Relaxed structures from a DFT study of WCl5 adsorbed on Ir(111), with a quarter layer of O in fcc hollows (2×2)

They can include metastable forms and reference structures, such as a clean host or a free molecule. Learned potentials proposed many of the starting structures, and made any amorphous part.

A slab (Cl5Ir64O4W, net moment 0.3 μB), relaxed in r2SCAN+rVV10 with the first 32 atoms held:
74
Lattice="10.8437 0 0 -5.4218 9.3909 0 0 0 29" pbc="T T F"
Ir 0 1.565 5
Ir 2.711 1.565 5
Ir 5.422 1.565 5
Ir 8.133 1.565 5
Ir -1.355 3.913 5
Ir 1.355 3.913 5
Ir 4.066 3.913 5
Ir 6.777 3.913 5
Ir -2.711 6.261 5
Ir 0 6.261 5
Ir 2.711 6.261 5
Ir 5.422 6.261 5
Ir -4.066 8.608 5
Ir -1.355 8.608 5
Ir 1.355 8.608 5
Ir 4.066 8.608 5
Ir 1.355 0.783 7.213
Ir 4.066 0.783 7.213
Ir 6.777 0.783 7.213
Ir 9.488 0.783 7.213
Ir 0 3.13 7.213
Ir 2.711 3.13 7.213
Ir 5.422 3.13 7.213
Ir 8.133 3.13 7.213
Ir -1.355 5.478 7.213
Ir 1.355 5.478 7.213
Ir 4.066 5.478 7.213
Ir 6.777 5.478 7.213
Ir -2.711 7.826 7.213
Ir 0 7.826 7.213
Ir 2.711 7.826 7.213
Ir 5.422 7.826 7.213
Ir 0.01 0.001 9.369
Ir 1.355 2.347 9.419
Ir 6.782 2.346 9.397
Ir -1.351 2.355 9.4
Ir 4.067 2.35 9.382
Ir -2.696 4.689 9.397
Ir -0.007 4.691 9.447
Ir 2.704 4.684 9.395
Ir 5.425 4.689 9.377
Ir -4.055 7.039 9.377
Ir -1.352 7.038 9.423
Ir 1.351 7.041 9.396
Ir 4.08 7.046 9.396
Ir -2.708 9.389 9.373
Ir 0.005 9.386 9.378
Ir 2.713 9.389 9.376
Ir 2.754 6.283 11.535
Ir 1.37 8.591 11.548
Ir 0.044 1.536 11.603
Ir 2.683 1.566 11.62
Ir 5.464 1.589 11.633
Ir 8.065 1.58 11.626
Ir 6.754 3.847 11.622
Ir -1.355 3.904 11.63
Ir 1.373 3.901 11.611
Ir 4.049 3.932 11.553
Ir -2.698 6.305 11.614
Ir 0.009 6.297 11.608
Ir 5.383 6.293 11.631
Ir -4.064 8.605 11.559
Ir -1.372 8.588 11.607
Ir 4.083 8.564 11.628
O 4.084 0.79 12.876
O 9.468 0.781 12.861
O 6.769 5.458 12.853
O 1.328 3.951 13.596
Cl -1.527 3.799 14.016
Cl 0.182 6.573 14.007
W 0.622 4.375 15.153
Cl 0.731 2.333 16.102
Cl 2.487 5.237 16.091
Cl -0.813 5.255 16.737

A slab (Cl5Ir64O4W, net moment 0.3 μB), relaxed in r2SCAN+rVV10 with the first 32 atoms held:
74
Lattice="10.8437 0 0 -5.4218 9.3909 0 0 0 29" pbc="T T F"
Ir 0 1.565 5
Ir 2.711 1.565 5
Ir 5.422 1.565 5
Ir 8.133 1.565 5
Ir -1.355 3.913 5
Ir 1.355 3.913 5
Ir 4.066 3.913 5
Ir 6.777 3.913 5
Ir -2.711 6.261 5
Ir 0 6.261 5
Ir 2.711 6.261 5
Ir 5.422 6.261 5
Ir -4.066 8.608 5
Ir -1.355 8.608 5
Ir 1.355 8.608 5
Ir 4.066 8.608 5
Ir 1.355 0.783 7.213
Ir 4.066 0.783 7.213
Ir 6.777 0.783 7.213
Ir 9.488 0.783 7.213
Ir 0 3.13 7.213
Ir 2.711 3.13 7.213
Ir 5.422 3.13 7.213
Ir 8.133 3.13 7.213
Ir -1.355 5.478 7.213
Ir 1.355 5.478 7.213
Ir 4.066 5.478 7.213
Ir 6.777 5.478 7.213
Ir -2.711 7.826 7.213
Ir 0 7.826 7.213
Ir 2.711 7.826 7.213
Ir 5.422 7.826 7.213
Ir -1.348 2.348 9.377
Ir 1.361 2.345 9.397
Ir 4.069 2.348 9.376
Ir 6.78 2.335 9.397
Ir -2.705 4.702 9.392
Ir -0.001 4.693 9.381
Ir 2.719 4.694 9.38
Ir 5.421 4.705 9.399
Ir -1.356 7.045 9.422
Ir 1.359 7.042 9.372
Ir 4.072 7.044 9.419
Ir -4.06 7.05 9.448
Ir -5.409 9.381 9.396
Ir -2.716 9.383 9.401
Ir 0.002 9.383 9.371
Ir 2.718 9.383 9.373
Ir 6.773 3.865 11.536
Ir 0.046 1.619 11.622
Ir 2.665 1.616 11.626
Ir 5.468 1.573 11.63
Ir 8.084 1.584 11.63
Ir -1.377 3.912 11.55
Ir 1.359 3.865 11.633
Ir 4.093 3.916 11.552
Ir -2.674 6.24 11.612
Ir 5.412 6.245 11.608
Ir -0.006 6.286 11.614
Ir 2.729 6.284 11.613
Ir -4.066 8.613 11.63
Ir -1.317 8.583 11.61
Ir 1.358 8.608 11.559
Ir 4.026 8.58 11.606
O 4.054 0.8 12.862
O 9.498 0.803 12.854
O 1.361 5.459 12.876
O 5.458 6.265 13.593
Cl -2.544 5.949 14.012
Cl -4.091 8.813 14.016
W 6.174 6.665 15.153
Cl 5.985 4.62 16.091
Cl 4.346 7.591 16.093
Cl -3.199 7.469 16.744

A slab (Cl5Ir64O4W, net moment 0.3 μB), relaxed in r2SCAN+rVV10 with the first 32 atoms held:
74
Lattice="10.8437 0 0 -5.4218 9.3909 0 0 0 29" pbc="T T F"
Ir 0 1.565 5
Ir 2.711 1.565 5
Ir 5.422 1.565 5
Ir 8.133 1.565 5
Ir -1.355 3.913 5
Ir 1.355 3.913 5
Ir 4.066 3.913 5
Ir 6.777 3.913 5
Ir -2.711 6.261 5
Ir 0 6.261 5
Ir 2.711 6.261 5
Ir 5.422 6.261 5
Ir -4.066 8.608 5
Ir -1.355 8.608 5
Ir 1.355 8.608 5
Ir 4.066 8.608 5
Ir 1.355 0.783 7.213
Ir 4.066 0.783 7.213
Ir 6.777 0.783 7.213
Ir 9.488 0.783 7.213
Ir 0 3.13 7.213
Ir 2.711 3.13 7.213
Ir 5.422 3.13 7.213
Ir 8.133 3.13 7.213
Ir -1.355 5.478 7.213
Ir 1.355 5.478 7.213
Ir 4.066 5.478 7.213
Ir 6.777 5.478 7.213
Ir -2.711 7.826 7.213
Ir 0 7.826 7.213
Ir 2.711 7.826 7.213
Ir 5.422 7.826 7.213
Ir 0.01 0.001 9.369
Ir 1.354 2.347 9.419
Ir 6.782 2.346 9.397
Ir -1.351 2.356 9.4
Ir 4.067 2.35 9.382
Ir -2.697 4.69 9.397
Ir -0.007 4.692 9.447
Ir 2.704 4.685 9.395
Ir 5.425 4.689 9.377
Ir -4.056 7.039 9.377
Ir -1.353 7.038 9.423
Ir 1.351 7.042 9.396
Ir 4.08 7.046 9.397
Ir -2.708 9.389 9.373
Ir 0.005 9.386 9.378
Ir 2.713 9.39 9.376
Ir 2.754 6.283 11.536
Ir 1.37 8.591 11.548
Ir 0.043 1.537 11.604
Ir 2.683 1.566 11.621
Ir 5.464 1.589 11.633
Ir 8.066 1.58 11.626
Ir 6.754 3.847 11.622
Ir -1.355 3.904 11.631
Ir 1.373 3.901 11.612
Ir 4.049 3.932 11.554
Ir -2.698 6.306 11.613
Ir 0.008 6.298 11.608
Ir 5.383 6.293 11.631
Ir -4.064 8.605 11.559
Ir -1.372 8.588 11.607
Ir 4.083 8.564 11.628
O 4.084 0.79 12.876
O 9.467 0.781 12.862
O 6.769 5.458 12.854
O 1.329 3.958 13.595
Cl -1.523 3.801 14.018
Cl 0.177 6.58 14.005
W 0.626 4.386 15.154
Cl 0.75 2.349 16.108
Cl 2.489 5.266 16.079
Cl -0.81 5.26 16.738

A slab (Cl5Ir64O4W, net moment 0.8 μB), relaxed in r2SCAN+rVV10 with the first 32 atoms held:
74
Lattice="10.8437 0 0 -5.4218 9.3909 0 0 0 29" pbc="T T F"
Ir 0 1.565 5
Ir 2.711 1.565 5
Ir 5.422 1.565 5
Ir 8.133 1.565 5
Ir -1.355 3.913 5
Ir 1.355 3.913 5
Ir 4.066 3.913 5
Ir 6.777 3.913 5
Ir -2.711 6.261 5
Ir 0 6.261 5
Ir 2.711 6.261 5
Ir 5.422 6.261 5
Ir -4.066 8.608 5
Ir -1.355 8.608 5
Ir 1.355 8.608 5
Ir 4.066 8.608 5
Ir 1.355 0.783 7.213
Ir 4.066 0.783 7.213
Ir 6.777 0.783 7.213
Ir 9.488 0.783 7.213
Ir 0 3.13 7.213
Ir 2.711 3.13 7.213
Ir 5.422 3.13 7.213
Ir 8.133 3.13 7.213
Ir -1.355 5.478 7.213
Ir 1.355 5.478 7.213
Ir 4.066 5.478 7.213
Ir 6.777 5.478 7.213
Ir -2.711 7.826 7.213
Ir 0 7.826 7.213
Ir 2.711 7.826 7.213
Ir 5.422 7.826 7.213
Ir 0.009 0.002 9.371
Ir -1.355 2.349 9.381
Ir 1.36 2.336 9.402
Ir 4.073 2.348 9.377
Ir 6.783 2.343 9.394
Ir -2.687 4.682 9.409
Ir 0.003 4.695 9.384
Ir 2.701 4.685 9.421
Ir 5.422 4.69 9.383
Ir -4.062 7.035 9.369
Ir -1.359 7.049 9.395
Ir 4.067 7.038 9.419
Ir 1.365 7.054 9.424
Ir -2.705 9.387 9.375
Ir 0.011 9.387 9.393
Ir 2.707 9.383 9.398
Ir -0.035 6.294 11.531
Ir 0.051 1.504 11.584
Ir 2.686 1.563 11.621
Ir 5.467 1.617 11.624
Ir 8.086 1.606 11.619
Ir -1.329 3.934 11.593
Ir 1.365 3.907 11.579
Ir 4.049 3.916 11.558
Ir 6.776 3.855 11.635
Ir -2.676 6.294 11.621
Ir 2.734 6.256 11.61
Ir 5.404 6.285 11.627
Ir -4.054 8.592 11.557
Ir -1.374 8.561 11.625
Ir 1.359 8.603 11.635
Ir 4.106 8.565 11.61
O 4.091 0.791 12.859
O 9.469 0.781 12.854
O 6.782 5.463 12.864
Cl 0.022 3.695 13.596
O 2.65 6.242 13.701
Cl 1.424 8.889 14.031
W 1.784 6.71 15.129
Cl -0.479 6.636 15.278
Cl 2.015 4.767 16.302
Cl 3.014 7.873 16.619

A slab (Ir64O4), relaxed in r2SCAN+rVV10 with the first 32 atoms held:
68
Lattice="10.8437 0 0 -5.4218 9.3909 0 0 0 25" pbc="T T F"
Ir 0 1.565 5
Ir 2.711 1.565 5
Ir 5.422 1.565 5
Ir 8.133 1.565 5
Ir -1.355 3.913 5
Ir 1.355 3.913 5
Ir 4.066 3.913 5
Ir 6.777 3.913 5
Ir -2.711 6.261 5
Ir 0 6.261 5
Ir 2.711 6.261 5
Ir 5.422 6.261 5
Ir -4.066 8.608 5
Ir -1.355 8.608 5
Ir 1.355 8.608 5
Ir 4.066 8.608 5
Ir 1.355 0.783 7.213
Ir 4.066 0.783 7.213
Ir 6.777 0.783 7.213
Ir 9.488 0.783 7.213
Ir 0 3.13 7.213
Ir 2.711 3.13 7.213
Ir 5.422 3.13 7.213
Ir 8.133 3.13 7.213
Ir -1.355 5.478 7.213
Ir 1.355 5.478 7.213
Ir 4.066 5.478 7.213
Ir 6.777 5.478 7.213
Ir -2.711 7.826 7.213
Ir 0 7.826 7.213
Ir 2.711 7.826 7.213
Ir 5.422 7.826 7.213
Ir -1.349 2.349 9.382
Ir 1.36 2.345 9.403
Ir 6.777 2.334 9.402
Ir 4.075 2.35 9.379
Ir -2.706 4.693 9.383
Ir 0.002 4.689 9.382
Ir 2.718 4.692 9.381
Ir 5.418 4.728 9.425
Ir 1.369 7.042 9.379
Ir 6.746 7.029 9.427
Ir -1.343 7.05 9.402
Ir -5.415 9.386 9.382
Ir -2.709 9.382 9.379
Ir 0.005 9.388 9.371
Ir 2.719 9.38 9.379
Ir 4.087 7.031 9.452
Ir 6.795 3.864 11.548
Ir -2.657 6.27 11.548
Ir 0.047 1.595 11.637
Ir 2.652 1.601 11.644
Ir 5.468 1.573 11.624
Ir 8.09 1.589 11.635
Ir -1.393 3.935 11.565
Ir 1.353 3.859 11.637
Ir 4.076 3.906 11.557
Ir -0.039 6.286 11.635
Ir 2.701 6.282 11.61
Ir -4.052 8.606 11.557
Ir -1.338 8.566 11.623
Ir 1.354 8.61 11.561
Ir 4.043 8.607 11.609
Ir 5.436 6.252 11.681
O 4.055 0.79 12.86
O 9.496 0.81 12.879
O 1.336 5.459 12.88
O 5.506 6.256 13.443

A slab (Cl5Ir64O4W), relaxed in rev-vdW-DF2 with the first 32 atoms held:
74
Lattice="10.9141 0 0 -5.4571 9.4519 0 0 0 29.1885" pbc="T T F"
Ir 0 1.575 5.033
Ir 2.729 1.575 5.033
Ir 5.457 1.575 5.033
Ir 8.186 1.575 5.033
Ir -1.364 3.938 5.033
Ir 1.364 3.938 5.033
Ir 4.092 3.938 5.033
Ir 6.821 3.938 5.033
Ir -2.729 6.302 5.033
Ir 0 6.302 5.033
Ir 2.729 6.302 5.033
Ir 5.457 6.302 5.033
Ir -4.092 8.664 5.033
Ir -1.364 8.664 5.033
Ir 1.364 8.664 5.033
Ir 4.092 8.664 5.033
Ir 1.364 0.788 7.26
Ir 4.092 0.788 7.26
Ir 6.821 0.788 7.26
Ir 9.55 0.788 7.26
Ir 0 3.15 7.26
Ir 2.729 3.15 7.26
Ir 5.457 3.15 7.26
Ir 8.186 3.15 7.26
Ir -1.364 5.514 7.26
Ir 1.364 5.514 7.26
Ir 4.092 5.514 7.26
Ir 6.821 5.514 7.26
Ir -2.729 7.877 7.26
Ir 0 7.877 7.26
Ir 2.729 7.877 7.26
Ir 5.457 7.877 7.26
Ir -1.358 2.363 9.438
Ir 4.095 2.364 9.438
Ir -0.001 4.724 9.443
Ir 2.735 4.724 9.441
Ir 1.367 7.087 9.435
Ir 0 9.445 9.433
Ir 2.735 9.445 9.435
Ir 6.824 2.349 9.46
Ir 1.369 2.361 9.464
Ir -2.725 4.735 9.453
Ir 5.456 4.738 9.46
Ir -4.088 7.096 9.507
Ir -1.365 7.09 9.487
Ir 4.097 7.09 9.485
Ir -5.445 9.443 9.457
Ir -2.735 9.444 9.462
Ir -1.386 3.938 11.624
Ir 4.118 3.94 11.626
Ir 6.818 3.893 11.612
Ir 1.366 8.665 11.633
Ir 0.041 1.627 11.693
Ir 2.688 1.624 11.698
Ir 5.501 1.584 11.703
Ir 8.141 1.593 11.703
Ir 1.367 3.893 11.705
Ir -2.691 6.28 11.687
Ir -0.004 6.324 11.686
Ir 2.743 6.323 11.685
Ir 5.447 6.285 11.691
Ir -1.326 8.642 11.681
Ir 4.051 8.642 11.676
Ir -4.093 8.669 11.703
O 9.56 0.807 12.947
O 4.081 0.806 12.953
O 1.369 5.493 12.966
O 5.505 6.31 13.677
Cl -2.56 6.014 14.108
Cl -4.109 8.864 14.106
W 6.232 6.72 15.246
Cl 6.053 4.666 16.193
Cl 4.397 7.651 16.193
Cl -3.214 7.533 16.852

A slab (Cl5Ir64O4W, net moment 0.2 μB), relaxed in vdW-DF2 with the first 32 atoms held:
74
Lattice="11.2731 0 0 -5.6365 9.7628 0 0 0 30.1484" pbc="T T F"
Ir 0 1.627 5.198
Ir 2.818 1.627 5.198
Ir 5.637 1.627 5.198
Ir 8.455 1.627 5.198
Ir -1.409 4.068 5.198
Ir 1.409 4.068 5.198
Ir 4.227 4.068 5.198
Ir 7.045 4.068 5.198
Ir -2.818 6.509 5.198
Ir 0 6.509 5.198
Ir 2.818 6.509 5.198
Ir 5.637 6.509 5.198
Ir -4.227 8.949 5.198
Ir -1.409 8.949 5.198
Ir 1.409 8.949 5.198
Ir 4.227 8.949 5.198
Ir 1.409 0.814 7.499
Ir 4.227 0.814 7.499
Ir 7.045 0.814 7.499
Ir 9.864 0.814 7.499
Ir 0 3.254 7.499
Ir 2.818 3.254 7.499
Ir 5.637 3.254 7.499
Ir 8.455 3.254 7.499
Ir -1.409 5.695 7.499
Ir 1.409 5.695 7.499
Ir 4.227 5.695 7.499
Ir 7.045 5.695 7.499
Ir -2.818 8.136 7.499
Ir 0 8.136 7.499
Ir 2.818 8.136 7.499
Ir 5.637 8.136 7.499
Ir -1.402 2.439 9.739
Ir 4.227 2.44 9.739
Ir -2.812 4.892 9.749
Ir -0.001 4.883 9.741
Ir 2.826 4.881 9.738
Ir 1.41 7.322 9.735
Ir -0.001 9.753 9.735
Ir 2.827 9.755 9.739
Ir 1.411 2.442 9.768
Ir 7.044 2.422 9.763
Ir 5.633 4.9 9.76
Ir -4.225 7.336 9.819
Ir -1.414 7.327 9.794
Ir 4.23 7.326 9.786
Ir -5.624 9.755 9.762
Ir -2.826 9.757 9.771
Ir 7.04 4.023 11.983
Ir -1.438 4.069 11.99
Ir 4.258 4.072 11.997
Ir 1.41 8.956 12.007
Ir 0.09 1.721 12.102
Ir 2.728 1.718 12.105
Ir 5.723 1.67 12.11
Ir 8.351 1.687 12.111
Ir 1.412 3.999 12.114
Ir -2.772 6.486 12.072
Ir 5.62 6.493 12.072
Ir -0.043 6.562 12.09
Ir 2.868 6.555 12.088
Ir -1.364 8.87 12.085
Ir 4.175 8.864 12.076
Ir -4.225 8.956 12.083
O 9.877 0.836 13.235
O 4.204 0.836 13.258
O 1.411 5.684 13.306
O 5.682 6.509 14.127
Cl -2.682 6.178 14.629
Cl -4.278 9.151 14.6
W 6.371 6.911 15.739
Cl 4.466 7.861 16.636
Cl 6.133 4.819 16.692
Cl -3.468 7.73 17.429

A slab (Ir64O4), relaxed in vdW-DF2 with the first 32 atoms held:
68
Lattice="11.2731 0 0 -5.6365 9.7628 0 0 0 30.1484" pbc="T T F"
Ir 0 1.627 5.198
Ir 2.818 1.627 5.198
Ir 5.637 1.627 5.198
Ir 8.455 1.627 5.198
Ir -1.409 4.068 5.198
Ir 1.409 4.068 5.198
Ir 4.227 4.068 5.198
Ir 7.045 4.068 5.198
Ir -2.818 6.509 5.198
Ir 0 6.509 5.198
Ir 2.818 6.509 5.198
Ir 5.637 6.509 5.198
Ir -4.227 8.949 5.198
Ir -1.409 8.949 5.198
Ir 1.409 8.949 5.198
Ir 4.227 8.949 5.198
Ir 1.409 0.814 7.499
Ir 4.227 0.814 7.499
Ir 7.045 0.814 7.499
Ir 9.864 0.814 7.499
Ir 0 3.254 7.499
Ir 2.818 3.254 7.499
Ir 5.637 3.254 7.499
Ir 8.455 3.254 7.499
Ir -1.409 5.695 7.499
Ir 1.409 5.695 7.499
Ir 4.227 5.695 7.499
Ir 7.045 5.695 7.499
Ir -2.818 8.136 7.499
Ir 0 8.136 7.499
Ir 2.818 8.136 7.499
Ir 5.637 8.136 7.499
Ir -1.405 2.44 9.743
Ir 4.233 2.445 9.741
Ir -2.814 4.88 9.737
Ir 0.003 4.879 9.743
Ir 2.824 4.88 9.745
Ir 1.426 7.322 9.74
Ir 2.829 9.749 9.741
Ir -5.631 9.759 9.745
Ir -2.819 9.757 9.741
Ir 0.004 9.762 9.736
Ir 1.409 2.441 9.777
Ir 7.041 2.423 9.767
Ir 5.629 4.924 9.794
Ir -1.396 7.336 9.767
Ir 4.25 7.309 9.82
Ir 7.004 7.308 9.797
Ir 7.068 4.021 11.996
Ir -1.455 4.095 12.009
Ir 4.234 4.055 12.002
Ir -2.761 6.514 11.997
Ir -4.209 8.956 12.002
Ir 1.398 8.958 12.011
Ir 0.081 1.686 12.121
Ir 2.711 1.693 12.125
Ir 5.723 1.668 12.101
Ir 8.362 1.69 12.122
Ir 1.401 3.975 12.12
Ir -0.094 6.558 12.121
Ir 2.848 6.574 12.088
Ir -1.398 8.855 12.1
Ir 4.186 8.89 12.088
Ir 5.65 6.5 12.18
O 4.21 0.825 13.262
O 9.87 0.838 13.279
O 1.393 5.68 13.287
O 5.728 6.495 13.98
